Relaxed structures: Fm-3m PbS(100) on I4/mmm Ba2SnO4(001)

1 cell of PbS(100) on 1 of Ba2SnO4(001), with [01-1] along [010]; the film is strained by −1.4% and −1.4% in the plane and +0.6% along its normal. The learned potential PET-MAD placed the film on the substrate, for up to three pairs of terminations. DFT then relaxed up to 6 Å on each side of the interface, with the rest of the substrate held and the rest of the film rigid, and the same atoms of each slab alone.

The interface (6 Ba, 12 O, 8 Pb, 8 S and 3 Sn atoms), relaxed in r2SCAN+rVV10:
37
Lattice="4.1438 0 0 0 4.1438 0 0 0 56" pbc="T T F"
O 4.139 0.004 7.462
Ba 2.072 2.072 7.559
O 2.069 0.001 9.503
Sn 4.14 0.001 9.501
O 4.142 2.074 9.504
Ba 2.067 2.071 11.446
O 4.143 0.005 11.57
O 2.072 2.072 14.066
Ba 0 0 14.191
O 2.072 0 16.137
O 0 2.072 16.137
Sn 2.072 2.072 16.137
Ba 0 0 18.084
O 2.072 2.072 18.208
O 0.005 0 20.712
Ba 2.075 2.072 20.828
Sn 0.005 0 22.781
O 0.005 2.072 22.77
O 2.077 4.143 22.77
Ba 2.077 2.071 24.695
O 0.005 0 24.854
Pb 0.011 0.001 27.577
S 2.091 2.072 27.778
S 0.018 0.001 30.545
Pb 2.089 2.073 30.647
Pb 0.018 0.002 33.618
S 2.09 2.074 33.618
S 0.018 0.002 36.609
Pb 2.09 2.074 36.609
Pb 0.018 0.002 39.6
S 2.09 2.074 39.6
S 0.018 0.002 42.591
Pb 2.09 2.074 42.591
Pb 0.022 0.002 45.7
S 2.096 2.073 45.755
S 0.022 0.004 48.487
Pb 2.092 2.069 48.552

The strained slab of Fm-3m PbS(100) alone (8 Pb and 8 S atoms), relaxed in r2SCAN+rVV10:
16
Lattice="4.1438 0 0 0 4.1438 0 0 0 34.56" pbc="T T F"
Pb 0.024 4.142 6.832
S 2.097 2.077 6.898
S 0.025 0.004 9.629
Pb 2.095 2.076 9.684
Pb 0.02 0.004 12.794
S 2.092 2.076 12.794
S 0.02 0.004 15.785
Pb 2.092 2.076 15.785
Pb 0.02 0.004 18.776
S 2.092 2.076 18.776
S 0.02 0.004 21.767
Pb 2.092 2.076 21.767
Pb 0.024 0.004 24.875
S 2.098 2.075 24.93
S 0.023 0.006 27.663
Pb 2.094 2.072 27.728
